Relaxed structures from a DFT study of Al on Ge's site at the 30° Shockley partial in Ge (Fd-3m)

They can include metastable forms and reference structures, such as a clean host or a free molecule. Learned potentials proposed many of the starting structures, and made any amorphous part.

The defect in the dipole's cell (AlGe575, charge -1), relaxed in r2SCAN:
576
Lattice="21.4749 -19.7064 0.976 20.3655 19.7064 -0.8394 0 0 16.0607" pbc="T T T"
Ge 12.514 9.424 -0.337
Ge 28.771 10.254 -0.282
Ge 17.226 6.144 -0.162
Ge 26.497 6.959 -0.191
Ge 26.473 9.41 -0.199
Ge 14.855 10.234 -0.214
Ge 14.881 12.704 -0.191
Ge 21.944 2.859 -0.052
Ge 17.28 3.686 -0.094
Ge 24.247 3.683 -0.08
Ge 24.191 6.137 -0.135
Ge 19.548 6.958 -0.134
Ge 19.527 9.416 -0.149
Ge 21.847 10.233 -0.146
Ge 21.853 12.692 -0.116
Ge 17.221 13.516 -0.125
Ge 24.169 13.513 -0.144
Ge 24.206 15.97 -0.077
Ge 17.283 15.978 -0.048
Ge 19.624 16.808 -0.022
Ge 19.746 -0.417 0.087
Ge 15.199 0.404 0.072
Ge 22.045 0.403 0.064
Ge 12.935 -0.43 0.153
Ge 12.97 -2.901 0.286
Ge 26.886 -2.866 0.268
Ge 29.326 -6.949 0.426
Ge 10.747 -6.303 0.458
Ge 31.662 -6.088 0.529
Ge 10.741 -3.897 0.458
Ge 31.656 -3.594 0.458
Ge 8.409 -7.022 0.583
Ge 6.143 -2.894 0.7
Ge 34.032 -2.829 0.869
Ge 6.205 -0.408 0.876
Ge 3.95 0.429 0.975
Ge 41.306 -0.426 1.113
Ge 39.025 0.415 1.172
Ge 4.233 2.888 1.201
Ge 34.265 -0.377 1.324
Ge 6.602 3.689 1.281
Ge 6.648 6.156 1.368
Ge 34.562 3.759 1.485
Ge 34.581 6.2 1.534
Ge 8.997 6.942 1.58
Ge 11.347 10.272 1.642
Ge 32.25 3.008 1.707
Ge 13.713 6.137 1.747
Ge 29.952 7.024 1.678
Ge 29.938 9.458 1.7
Ge 9.601 -0.653 1.792
Ge 11.435 2.811 1.753
Ge 13.755 3.671 1.832
Ge 27.665 6.154 1.808
Ge 16.042 6.958 1.829
Ge 16.03 9.421 1.807
Ge 25.315 10.226 1.819
Ge 25.314 12.677 1.844
Ge 18.459 2.861 1.939
Ge 25.418 2.866 1.93
Ge 20.771 3.679 1.944
Ge 27.712 3.699 1.859
Ge 20.714 6.136 1.884
Ge 23.028 6.954 1.873
Ge 23.003 9.408 1.859
Ge 18.36 10.236 1.855
Ge 18.376 12.698 1.886
Ge 20.703 13.517 1.902
Ge 30.082 -0.391 2.019
Ge 25.54 0.408 2.027
Ge 20.756 15.976 1.976
Ge 23.079 16.806 1.956
Ge 16.286 -0.42 2.134
Ge 23.244 -0.417 2.067
Ge 11.749 0.384 2.133
Ge 18.585 0.407 2.092
Ge 18.764 -16.817 2.188
Ge 21.086 -15.987 2.17
Ge 21.137 -13.528 2.245
Ge 21.066 -3.691 2.211
Ge 16.42 -2.876 2.225
Ge 23.378 -2.872 2.216
Ge 16.522 -12.691 2.302
Ge 23.463 -12.708 2.263
Ge 16.522 -10.241 2.33
Ge 23.479 -10.247 2.295
Ge 18.833 -9.421 2.291
Ge 25.809 -9.432 2.344
Ge 18.811 -6.967 2.279
Ge 25.798 -6.967 2.324
Ge 14.172 -6.166 2.346
Ge 21.123 -6.148 2.269
Ge 14.128 -3.712 2.291
Ge 28.084 -3.677 2.321
Ge 32.238 0.647 2.341
Ge 28.126 -6.144 2.406
Ge 9.582 -3.01 2.432
Ge 30.406 -2.818 2.399
Ge 30.493 -10.278 2.512
Ge 11.894 -9.46 2.456
Ge 11.881 -7.021 2.48
Ge 32.841 -6.948 2.572
Ge 7.255 -6.215 2.61
Ge 7.277 -3.777 2.654
Ge 35.192 -6.162 2.78
Ge 7.581 0.376 2.8
Ge 35.233 -3.693 2.859
Ge 37.606 -2.895 2.942
Ge 2.839 -0.427 2.977
Ge 0.558 0.416 3.037
Ge 37.896 -0.436 3.166
Ge 35.635 0.397 3.256
Ge 7.802 2.825 3.271
Ge 35.695 2.883 3.442
Ge 10.177 6.082 3.625
Ge 33.428 7.007 3.563
Ge 10.173 3.585 3.686
Ge 31.1 3.884 3.69
Ge 31.089 6.292 3.692
Ge 12.512 6.94 3.727
Ge 12.515 9.425 3.68
Ge 28.785 10.244 3.736
Ge 26.505 6.967 3.824
Ge 26.477 9.418 3.816
Ge 14.853 10.242 3.801
Ge 14.873 12.714 3.828
Ge 14.95 2.854 3.885
Ge 28.869 2.891 3.867
Ge 17.273 3.678 3.925
Ge 24.253 3.683 3.935
Ge 17.219 6.138 3.855
Ge 24.199 6.139 3.879
Ge 19.542 6.955 3.882
Ge 19.526 9.414 3.865
Ge 21.846 10.234 3.869
Ge 21.861 12.693 3.897
Ge 17.214 13.519 3.896
Ge 24.18 13.514 3.869
Ge 24.228 15.973 3.933
Ge 28.908 0.419 4.006
Ge 21.95 2.862 3.962
Ge 17.267 15.981 3.977
Ge 19.606 16.808 3.998
Ge 19.789 -0.415 4.091
Ge 26.639 -0.412 4.084
Ge 15.073 0.401 4.122
Ge 22.085 0.406 4.069
Ge 22.221 -16.817 4.169
Ge 17.633 -15.984 4.221
Ge 24.56 -15.986 4.194
Ge 17.593 -3.697 4.233
Ge 24.56 -3.694 4.248
Ge 19.894 -2.871 4.206
Ge 12.766 -0.455 4.232
Ge 17.668 -13.526 4.29
Ge 24.619 -13.525 4.274
Ge 19.984 -12.704 4.263
Ge 26.959 -12.713 4.341
Ge 19.991 -10.245 4.295
Ge 15.365 -9.425 4.348
Ge 22.311 -9.427 4.3
Ge 15.344 -6.974 4.341
Ge 22.292 -6.968 4.286
Ge 17.649 -6.151 4.288
Ge 24.613 -6.153 4.315
Ge 12.971 -2.903 4.308
Ge 26.875 -2.861 4.289
Ge 13.066 -10.268 4.43
Ge 26.986 -10.243 4.367
Ge 29.334 -6.945 4.441
Ge 29.325 -9.429 4.489
Ge 10.699 -6.172 4.484
Ge 31.674 -6.09 4.539
Ge 10.683 -3.709 4.491
Ge 31.685 -3.596 4.475
Ge 8.404 -7.017 4.602
Ge 6.186 -2.923 4.707
Ge 6.405 -0.457 4.823
Ge 34.078 -2.854 4.871
Ge 4.105 0.409 4.939
Ge 32.312 0.639 4.915
Ge 34.453 -0.42 5.242
Ge 41.233 -0.426 5.166
Ge 38.948 0.412 5.237
Ge 4.256 2.878 5.205
Ge 6.617 3.681 5.276
Ge 6.658 6.151 5.373
Ge 34.586 3.771 5.475
Ge 34.589 6.209 5.547
Ge 32.289 2.99 5.599
Ge 9.003 6.942 5.59
Ge 29.952 7.019 5.738
Ge 29.94 9.455 5.736
Ge 11.346 10.275 5.658
Ge 11.404 2.793 5.783
Ge 13.702 6.125 5.768
Ge 27.661 6.156 5.828
Ge 16.035 6.95 5.844
Ge 16.028 9.415 5.819
Ge 25.313 10.223 5.836
Ge 30.268 -0.36 5.935
Ge 13.738 3.653 5.853
Ge 27.707 3.702 5.874
Ge 20.716 6.137 5.897
Ge 23.029 6.953 5.885
Ge 23.002 9.407 5.873
Ge 18.359 10.231 5.869
Ge 18.38 12.693 5.897
Ge 25.307 12.673 5.866
Ge 20.707 13.516 5.913
Ge 18.464 2.862 5.952
Ge 25.414 2.867 5.953
Ge 20.774 3.681 5.958
Ge 20.762 15.975 5.983
Ge 23.088 16.808 5.961
Ge 16.323 -0.422 6.1
Ge 23.221 -0.418 6.11
Ge 18.611 0.408 6.075
Ge 25.51 0.411 6.086
Ge 18.753 -16.819 6.214
Ge 21.078 -15.986 6.192
Ge 21.065 -3.691 6.228
Ge 16.425 -2.878 6.232
Ge 23.375 -2.872 6.234
Ge 21.132 -13.526 6.265
Ge 16.529 -12.687 6.313
Ge 23.458 -12.702 6.281
Ge 16.524 -10.237 6.345
Ge 23.48 -10.24 6.312
Ge 18.835 -9.42 6.308
Ge 18.81 -6.966 6.299
Ge 25.807 -6.957 6.339
Ge 21.122 -6.148 6.287
Ge 14.134 -3.715 6.312
Ge 28.105 -3.656 6.333
Ge 11.574 0.357 6.257
Ge 11.895 -9.466 6.442
Ge 25.812 -9.423 6.362
Ge 11.885 -7.029 6.441
Ge 14.177 -6.169 6.354
Ge 28.139 -6.129 6.417
Ge 30.441 -2.797 6.404
Ge 30.494 -10.278 6.526
Ge 32.837 -6.945 6.594
Ge 7.246 -6.219 6.633
Ge 9.549 -2.998 6.582
Ge 7.254 -3.784 6.704
Ge 35.184 -6.157 6.806
Ge 35.224 -3.688 6.901
Ge 2.904 -0.423 6.931
Ge 7.394 0.414 6.926
Ge 37.587 -2.886 6.97
Ge 0.619 0.416 7.003
Ge 37.752 -0.416 7.229
Ge 9.53 -0.646 7.258
Ge 35.452 0.441 7.344
Ge 7.765 2.848 7.304
Ge 35.654 2.91 7.472
Ge 10.167 6.087 7.644
Ge 33.431 7.007 7.58
Ge 10.154 3.592 7.708
Ge 31.161 3.702 7.694
Ge 31.135 6.163 7.695
Ge 12.506 6.941 7.743
Ge 12.514 9.425 7.695
Ge 28.77 10.256 7.749
Ge 26.497 6.959 7.843
Ge 26.472 9.409 7.832
Ge 14.855 10.235 7.814
Ge 14.881 12.703 7.837
Ge 14.965 2.854 7.897
Ge 28.873 2.891 7.876
Ge 17.28 3.686 7.938
Ge 17.225 6.145 7.869
Ge 24.19 6.138 7.896
Ge 19.548 6.958 7.897
Ge 19.526 9.417 7.882
Ge 21.846 10.233 7.885
Ge 21.853 12.692 7.915
Ge 17.221 13.517 7.904
Ge 24.168 13.514 7.887
Ge 29.07 0.442 7.963
Ge 21.945 2.859 7.979
Ge 24.248 3.683 7.954
Ge 17.281 15.979 7.983
Ge 24.205 15.971 7.954
Ge 19.622 16.808 8.006
Ge 19.745 -0.417 8.118
Ge 26.762 -0.407 8.062
Ge 15.199 0.405 8.104
Ge 22.044 0.403 8.097
Ge 22.234 -16.817 8.177
Ge 17.612 -15.987 8.243
Ge 24.572 -15.989 8.198
Ge 17.585 -3.694 8.25
Ge 19.888 -2.872 8.223
Ge 12.934 -0.43 8.184
Ge 17.658 -13.527 8.31
Ge 24.625 -13.527 8.282
Ge 19.977 -12.705 8.281
Ge 19.992 -10.246 8.311
Ge 22.313 -9.425 8.316
Ge 22.299 -6.965 8.3
Ge 17.638 -6.15 8.305
Ge 24.621 -6.146 8.329
Ge 24.57 -3.686 8.26
Ge 12.97 -2.901 8.317
Ge 26.892 -2.859 8.303
Ge 26.966 -12.721 8.35
Ge 13.049 -10.252 8.447
Ge 26.988 -10.248 8.38
Ge 15.359 -9.431 8.365
Ge 15.333 -6.98 8.359
Ge 29.324 -9.429 8.503
Ge 29.33 -6.943 8.459
Ge 10.747 -6.303 8.489
Ge 10.741 -3.896 8.489
Ge 31.67 -3.587 8.503
Ge 8.409 -7.021 8.613
Ge 31.665 -6.083 8.56
Ge 6.142 -2.893 8.732
Ge 34.045 -2.825 8.904
Ge 6.204 -0.408 8.908
Ge 3.948 0.429 9.005
Ge 41.3 -0.425 9.135
Ge 39.018 0.415 9.195
Ge 4.232 2.888 9.232
Ge 6.602 3.689 9.311
Ge 34.263 -0.375 9.352
Ge 6.648 6.156 9.399
Ge 34.555 3.756 9.526
Ge 34.581 6.196 9.569
Ge 8.997 6.943 9.61
Ge 32.253 2.977 9.744
Ge 29.958 7.013 9.702
Ge 29.941 9.45 9.723
Ge 11.346 10.275 9.673
Ge 9.6 -0.653 9.824
Ge 11.435 2.811 9.784
Ge 13.712 6.138 9.778
Ge 27.67 6.148 9.837
Ge 16.029 9.423 9.838
Ge 25.315 10.226 9.85
Ge 13.755 3.672 9.863
Ge 27.722 3.692 9.901
Ge 20.715 6.136 9.915
Ge 16.042 6.959 9.859
Ge 23.028 6.953 9.904
Ge 23.003 9.408 9.889
Ge 18.359 10.237 9.885
Ge 18.374 12.699 9.916
Ge 25.314 12.676 9.874
Ge 20.701 13.518 9.932
Ge 18.46 2.862 9.97
Ge 25.425 2.864 9.96
Ge 20.773 3.679 9.975
Ge 20.753 15.977 10.007
Ge 23.076 16.807 9.986
Ge 23.255 -0.417 10.093
Ge 30.117 -0.372 10.052
Ge 18.586 0.407 10.123
Ge 25.556 0.408 10.056
Ge 18.76 -16.817 10.223
Ge 21.083 -15.987 10.2
Ge 21.069 -3.69 10.24
Ge 23.381 -2.871 10.246
Ge 16.287 -0.42 10.165
Ge 11.749 0.384 10.164
Ge 21.136 -13.528 10.276
Ge 16.521 -12.692 10.335
Ge 23.462 -12.708 10.293
Ge 23.48 -10.246 10.326
Ge 18.834 -9.421 10.321
Ge 18.812 -6.966 10.309
Ge 21.125 -6.147 10.299
Ge 14.129 -3.712 10.322
Ge 16.421 -2.876 10.256
Ge 16.523 -10.241 10.361
Ge 25.809 -9.43 10.375
Ge 25.801 -6.965 10.355
Ge 14.172 -6.166 10.376
Ge 28.129 -6.139 10.438
Ge 28.094 -3.671 10.355
Ge 30.413 -2.803 10.438
Ge 32.277 0.634 10.409
Ge 30.492 -10.277 10.542
Ge 11.895 -9.462 10.485
Ge 11.881 -7.023 10.509
Ge 9.582 -3.01 10.463
Ge 32.84 -6.944 10.606
Ge 7.255 -6.216 10.641
Ge 7.277 -3.778 10.685
Ge 35.193 -6.165 10.808
Ge 7.579 0.376 10.832
Ge 35.239 -3.701 10.892
Ge 37.607 -2.893 10.973
Ge 2.832 -0.426 11.006
Ge 0.549 0.415 11.066
Ge 37.897 -0.433 11.192
Ge 35.638 0.382 11.295
Ge 7.801 2.825 11.301
Ge 35.682 2.873 11.486
Ge 33.426 7.007 11.597
Ge 10.172 3.586 11.716
Ge 31.12 3.878 11.738
Ge 10.176 6.083 11.655
Ge 31.089 6.282 11.716
Ge 12.514 9.426 11.71
Ge 12.511 6.941 11.757
Ge 26.479 9.415 11.845
Ge 14.852 10.243 11.833
Ge 28.789 10.237 11.763
Ge 14.95 2.854 11.915
Ge 28.888 2.878 11.903
Ge 17.219 6.139 11.885
Ge 24.203 6.137 11.908
Ge 19.542 6.955 11.913
Ge 26.509 6.964 11.853
Ge 19.525 9.415 11.895
Ge 21.846 10.234 11.9
Ge 14.871 12.715 11.86
Ge 21.859 12.693 11.927
Ge 17.213 13.52 11.927
Ge 24.179 13.514 11.899
Ge 21.954 2.861 11.992
Ge 17.273 3.679 11.955
Ge 24.258 3.68 11.965
Ge 17.265 15.982 12.008
Ge 24.226 15.973 11.963
Ge 19.605 16.808 12.029
Ge 19.795 -0.414 12.12
Ge 26.661 -0.408 12.111
Ge 22.094 0.406 12.097
Ge 28.938 0.402 12.066
Ge 22.218 -16.818 12.199
Ge 24.558 -15.987 12.224
Ge 19.897 -2.87 12.236
Ge 15.074 0.402 12.152
Ge 17.619 -15.986 12.255
Ge 17.667 -13.528 12.322
Ge 24.618 -13.526 12.304
Ge 19.982 -12.705 12.293
Ge 19.991 -10.246 12.325
Ge 22.31 -9.427 12.329
Ge 22.292 -6.969 12.316
Ge 24.613 -6.154 12.345
Ge 17.65 -6.15 12.318
Ge 17.595 -3.696 12.263
Ge 24.564 -3.694 12.277
Ge 12.971 -2.904 12.338
Ge 26.878 -2.861 12.321
Ge 12.767 -0.456 12.262
Ge 26.957 -12.714 12.371
Ge 26.985 -10.244 12.397
Ge 15.365 -9.423 12.379
Ge 15.345 -6.974 12.371
Ge 13.067 -10.269 12.46
Ge 29.324 -9.429 12.519
Ge 29.335 -6.945 12.473
Ge 10.7 -6.174 12.514
Ge 10.683 -3.711 12.521
Ge 31.693 -3.581 12.52
Ge 8.406 -7.022 12.63
Ge 31.671 -6.078 12.571
Ge 6.185 -2.924 12.737
Ge 34.101 -2.849 12.902
Ge 6.401 -0.457 12.853
Ge 4.1 0.408 12.969
Al 32.306 0.621 12.979
Ge 41.229 -0.425 13.199
Ge 4.254 2.877 13.235
Ge 34.452 -0.429 13.273
Ge 38.943 0.41 13.27
Ge 6.615 3.68 13.306
Ge 6.656 6.15 13.403
Ge 34.559 3.783 13.509
Ge 34.596 6.213 13.577
Ge 9.002 6.941 13.62
Ge 32.28 2.969 13.661
Ge 11.345 10.275 13.688
Ge 11.404 2.793 13.813
Ge 13.701 6.125 13.798
Ge 29.955 7.016 13.766
Ge 29.941 9.451 13.766
Ge 13.737 3.653 13.883
Ge 27.713 3.698 13.901
Ge 20.717 6.136 13.926
Ge 27.664 6.152 13.859
Ge 16.034 6.951 13.875
Ge 23.031 6.952 13.914
Ge 16.027 9.416 13.85
Ge 23.003 9.407 13.902
Ge 18.359 10.231 13.9
Ge 25.314 10.222 13.864
Ge 18.379 12.693 13.927
Ge 25.308 12.672 13.895
Ge 20.706 13.516 13.944
Ge 30.291 -0.365 14.031
Ge 18.465 2.863 13.981
Ge 25.419 2.865 13.983
Ge 20.776 3.68 13.986
Ge 20.762 15.976 14.013
Ge 23.088 16.808 13.992
Ge 16.325 -0.422 14.13
Ge 23.228 -0.418 14.139
Ge 18.614 0.408 14.104
Ge 25.518 0.409 14.112
Ge 18.749 -16.82 14.243
Ge 21.074 -15.988 14.222
Ge 21.129 -13.529 14.294
Ge 16.53 -12.68 14.343
Ge 23.455 -12.706 14.311
Ge 23.476 -10.245 14.342
Ge 18.837 -9.416 14.339
Ge 18.812 -6.963 14.329
Ge 21.123 -6.146 14.317
Ge 14.135 -3.715 14.342
Ge 21.067 -3.69 14.258
Ge 16.426 -2.878 14.262
Ge 23.377 -2.872 14.263
Ge 11.575 0.357 14.286
Ge 16.528 -10.232 14.376
Ge 25.806 -9.431 14.392
Ge 25.799 -6.968 14.368
Ge 14.178 -6.169 14.384
Ge 28.127 -6.144 14.448
Ge 28.095 -3.68 14.363
Ge 30.409 -2.801 14.437
Ge 11.896 -9.466 14.472
Ge 11.886 -7.03 14.472
Ge 30.493 -10.279 14.556
Ge 32.835 -6.944 14.622
Ge 9.549 -2.999 14.612
Ge 7.247 -6.223 14.662
Ge 7.254 -3.787 14.733
Ge 35.183 -6.159 14.841
Ge 35.225 -3.69 14.931
Ge 37.587 -2.885 15.003
Ge 2.902 -0.424 14.963
Ge 0.617 0.416 15.036
Ge 7.393 0.414 14.955
Ge 9.53 -0.647 15.287
Ge 37.76 -0.417 15.276
Ge 7.765 2.847 15.334
Ge 35.462 0.432 15.357
Ge 35.65 2.905 15.488
Ge 33.429 7.011 15.608
Ge 10.154 3.592 15.738
Ge 31.154 3.729 15.713
Ge 10.167 6.086 15.674
Ge 31.128 6.179 15.739
Ge 12.505 6.941 15.773
Ge 14.965 2.854 15.927
Ge 28.874 2.889 15.908
Ge 29.043 0.434 15.988
Ge 26.746 -0.411 16.106
Ge 22.234 -16.818 16.206
Ge 24.572 -15.99 16.228
Ge 17.607 -15.988 16.272
Ge 17.658 -13.528 16.338
Ge 24.624 -13.528 16.312
Ge 19.976 -12.706 16.311
Ge 19.991 -10.247 16.341
Ge 22.311 -9.427 16.346
Ge 22.296 -6.967 16.331
Ge 17.639 -6.149 16.335
Ge 17.586 -3.693 16.28
Ge 24.565 -3.69 16.292
Ge 19.888 -2.872 16.253
Ge 26.965 -12.723 16.381
Ge 26.986 -10.251 16.41
Ge 15.359 -9.429 16.395
Ge 15.333 -6.978 16.39
Ge 24.618 -6.15 16.359
Ge 13.049 -10.248 16.478
Ge 29.323 -9.433 16.534
